Relaxed structures: BaMgY2O5

Films of BaMgY2O5 with (100) faces were cut to different thicknesses. Each has the bulk's composition, and bare surfaces. Indices refer to the conventional cell of the ordered crystal (Immm). The in-plane lattice was held at the bulk's, and all atoms relaxed.

BaMgY2O5 (Immm), relaxed in PBEsol (VASP):
{"group": "Immm", "cell": {"a": 3.754, "b": 5.732, "c": 11.296}, "sites": [["Ba", "2a", 0, 0, 0], ["Mg", "2c", 0, 0, 0.5], ["O", "2d", 0, 0.5, 0], ["O", "8l", 0, 0.2404, 0.3514], ["Y", "4j", 0, 0.5, 0.2049]]}

BaMgY2O5 (Immm), relaxed in r2SCAN (VASP):
{"group": "Immm", "cell": {"a": 3.77, "b": 5.779, "c": 11.351}, "sites": [["Ba", "2a", 0, 0, 0], ["Mg", "2c", 0, 0, 0.5], ["O", "2d", 0, 0.5, 0], ["O", "8l", 0, 0.2397, 0.3516], ["Y", "4j", 0, 0.5, 0.2047]]}

The (100) surface of BaMgY2O5 (Immm), 3.8 Å film, relaxed in HSE06 (VASP):
18
Lattice="5.7643 0 0 0 11.3336 0 0 0 14.8772" pbc="T T F"
O 0 5.667 6.152
Mg 2.882 0 6.61
Y 0 3.289 6.646
Y 0 8.044 6.646
O 1.49 1.63 6.728
O 4.274 1.63 6.728
O 1.49 9.704 6.728
O 4.274 9.704 6.728
Ba 2.882 5.667 6.818
Ba 0 0 8.059
O 1.392 4.037 8.149
O 4.372 4.037 8.149
O 1.392 7.297 8.149
O 4.372 7.297 8.149
Y 2.882 2.377 8.231
Y 2.882 8.956 8.231
Mg 0 5.667 8.267
O 2.882 0 8.725

The (100) surface of BaMgY2O5 (Immm), 3.8 Å film, relaxed in PBEsol (VASP):
18
Lattice="5.732 0 0 0 11.2959 0 0 0 14.8772" pbc="T T F"
O 0 5.648 6.161
Mg 2.866 0 6.585
Y 0 3.29 6.64
Y 0 8.006 6.64
O 1.48 1.626 6.72
O 4.252 1.626 6.72
O 1.48 9.67 6.72
O 4.252 9.67 6.72
Ba 2.866 5.648 6.83
Ba 0 0 8.047
Y 2.866 2.358 8.237
O 1.386 4.022 8.158
O 4.346 4.022 8.158
O 1.386 7.274 8.158
O 4.346 7.274 8.158
Y 2.866 8.938 8.237
Mg 0 5.648 8.292
O 2.866 0 8.716

The (100) surface of BaMgY2O5 (Immm), 3.8 Å film, relaxed in r2SCAN (VASP):
18
Lattice="5.7799 0 0 0 11.3508 0 0 0 14.8772" pbc="T T F"
O 0 5.675 6.144
Mg 2.89 0 6.613
Y 0 3.289 6.634
Y 0 8.062 6.634
O 1.498 1.625 6.731
O 4.282 1.625 6.731
O 1.498 9.726 6.731
O 4.282 9.726 6.731
Ba 2.89 5.675 6.789
Ba 0 0 8.088
O 1.392 4.051 8.146
O 4.388 4.051 8.146
O 1.392 7.3 8.146
O 4.388 7.3 8.146
Y 2.89 2.386 8.243
Y 2.89 8.964 8.243
Mg 0 5.675 8.264
O 2.89 0 8.733

The (100) surface of BaMgY2O5 (Immm), 5.6 Å film, relaxed in HSE06 (VASP):
27
Lattice="5.7643 0 0 0 11.3336 0 0 0 16.7544" pbc="T T F"
O 0 5.667 6.217
Mg 2.882 0 6.467
O 1.49 1.752 6.643
O 4.274 1.752 6.643
Y 0 3.209 6.619
Y 0 8.125 6.619
O 1.49 9.582 6.643
O 4.274 9.582 6.643
Ba 2.882 5.667 6.663
Ba 0 0 8.377
O 2.882 0 8.377
Y 2.882 2.274 8.377
O 1.388 4.117 8.377
O 4.376 4.117 8.377
Mg 0 5.667 8.377
O 1.388 7.217 8.377
O 4.376 7.217 8.377
Y 2.882 9.06 8.377
O 1.49 1.752 10.111
O 4.274 1.752 10.111
Y 0 3.209 10.136
Ba 2.882 5.667 10.092
Y 0 8.125 10.136
O 1.49 9.582 10.111
O 4.274 9.582 10.111
Mg 2.882 0 10.287
O 0 5.667 10.538

The (100) surface of BaMgY2O5 (Immm), 5.6 Å film, relaxed in PBEsol (VASP):
27
Lattice="5.732 0 0 0 11.2959 0 0 0 16.7544" pbc="T T F"
O 0 5.648 6.224
Mg 2.866 0 6.461
O 1.482 1.739 6.646
O 4.25 1.739 6.646
Y 0 3.205 6.619
Y 0 8.091 6.619
O 1.482 9.557 6.646
O 4.25 9.557 6.646
Ba 2.866 5.648 6.672
Ba 0 0 8.377
O 2.866 0 8.377
Y 2.866 2.27 8.377
O 1.385 4.102 8.377
O 4.347 4.102 8.377
Mg 0 5.648 8.377
O 1.385 7.194 8.377
O 4.347 7.194 8.377
Y 2.866 9.025 8.377
O 1.482 1.739 10.108
O 4.25 1.739 10.108
Y 0 3.205 10.135
Ba 2.866 5.648 10.082
Y 0 8.091 10.135
O 1.482 9.557 10.108
O 4.25 9.557 10.108
Mg 2.866 0 10.293
O 0 5.648 10.531

The (100) surface of BaMgY2O5 (Immm), 5.6 Å film, relaxed in r2SCAN (VASP):
27
Lattice="5.7799 0 0 0 11.3508 0 0 0 16.7544" pbc="T T F"
O 0 5.675 6.216
Mg 2.89 0 6.465
O 1.497 1.747 6.637
O 4.283 1.747 6.637
Y 0 3.214 6.608
Ba 2.89 5.675 6.65
Y 0 8.136 6.608
O 1.497 9.603 6.637
O 4.283 9.603 6.637
Ba 0 0 8.377
O 2.89 0 8.377
Y 2.89 2.284 8.377
O 1.389 4.126 8.377
O 4.391 4.126 8.377
Mg 0 5.675 8.377
O 1.389 7.225 8.377
O 4.391 7.225 8.377
Y 2.89 9.067 8.377
O 1.497 1.747 10.117
O 4.283 1.747 10.117
Y 0 3.214 10.146
Ba 2.89 5.675 10.104
Y 0 8.136 10.146
O 1.497 9.603 10.117
O 4.283 9.603 10.117
Mg 2.89 0 10.289
O 0 5.675 10.538

The (100) surface of BaMgY2O5 (Immm), 7.5 Å film, relaxed in HSE06 (VASP):
36
Lattice="5.7643 0 0 0 11.3336 0 0 0 18.6316" pbc="T T F"
O 0 5.667 6.231
Mg 2.882 0 6.45
O 1.487 1.694 6.642
O 4.278 1.694 6.642
Y 0 3.243 6.637
Y 0 8.09 6.637
O 1.487 9.64 6.642
O 4.278 9.64 6.642
Ba 2.882 5.667 6.866
Ba 0 0 8.019
Y 2.882 2.275 8.325
O 1.375 4.004 8.299
O 4.389 4.004 8.299
Mg 0 5.667 8.31
O 1.375 7.33 8.299
O 4.389 7.33 8.299
Y 2.882 9.059 8.325
O 2.882 0 8.403
O 0 5.667 10.229
Mg 2.882 0 10.322
O 1.507 1.663 10.333
O 4.257 1.663 10.333
Y 0 3.392 10.306
Y 0 7.942 10.306
O 1.507 9.671 10.333
O 4.257 9.671 10.333
Ba 2.882 5.667 10.612
Ba 0 0 11.766
Y 2.882 2.424 11.995
O 1.396 3.973 11.99
O 4.369 3.973 11.99
O 1.396 7.36 11.99
O 4.369 7.36 11.99
Y 2.882 8.91 11.995
Mg 0 5.667 12.182
O 2.882 0 12.4

The (100) surface of BaMgY2O5 (Immm), 7.5 Å film, relaxed in PBEsol (VASP):
36
Lattice="5.732 0 0 0 11.2959 0 0 0 18.6316" pbc="T T F"
O 0 5.648 6.232
Mg 2.866 0 6.447
O 1.478 1.686 6.65
O 4.254 1.686 6.65
Y 0 3.238 6.635
Y 0 8.058 6.635
O 1.478 9.609 6.65
O 4.254 9.609 6.65
Ba 2.866 5.648 6.874
Ba 0 0 8.034
Y 2.866 2.272 8.335
O 1.37 3.995 8.304
O 4.362 3.995 8.304
Mg 0 5.648 8.311
O 1.37 7.301 8.304
O 4.362 7.301 8.304
Y 2.866 9.024 8.335
O 2.866 0 8.403
O 0 5.648 10.228
Mg 2.866 0 10.321
O 1.496 1.653 10.328
O 4.236 1.653 10.328
Y 0 3.376 10.297
Y 0 7.92 10.297
O 1.496 9.643 10.328
O 4.236 9.643 10.328
Ba 2.866 5.648 10.598
Ba 0 0 11.757
Y 2.866 2.41 11.996
O 1.388 3.962 11.982
O 4.344 3.962 11.982
O 1.388 7.334 11.982
O 4.344 7.334 11.982
Y 2.866 8.886 11.996
Mg 0 5.648 12.184
O 2.866 0 12.4

The (100) surface of BaMgY2O5 (Immm), 7.5 Å film, relaxed in r2SCAN (VASP):
36
Lattice="5.7799 0 0 0 11.3508 0 0 0 18.6316" pbc="T T F"
O 0 5.675 6.228
Mg 2.89 0 6.45
O 1.494 1.692 6.638
O 4.286 1.692 6.638
Y 0 3.245 6.624
Y 0 8.106 6.624
O 1.494 9.659 6.638
O 4.286 9.659 6.638
Ba 2.89 5.675 6.839
Ba 0 0 8.051
Y 2.89 2.283 8.33
O 1.377 4.018 8.301
O 4.403 4.018 8.301
Mg 0 5.675 8.308
O 1.377 7.332 8.301
O 4.403 7.332 8.301
Y 2.89 9.068 8.33
O 2.89 0 8.403
O 0 5.675 10.228
Mg 2.89 0 10.323
O 1.513 1.657 10.33
O 4.267 1.657 10.33
Y 0 3.392 10.301
Y 0 7.958 10.301
O 1.513 9.694 10.33
O 4.267 9.694 10.33
Ba 2.89 5.675 10.58
Ba 0 0 11.793
Y 2.89 2.431 12.007
O 1.396 3.983 11.994
O 4.384 3.983 11.994
O 1.396 7.367 11.994
O 4.384 7.367 11.994
Y 2.89 8.92 12.007
Mg 0 5.675 12.182
O 2.89 0 12.404
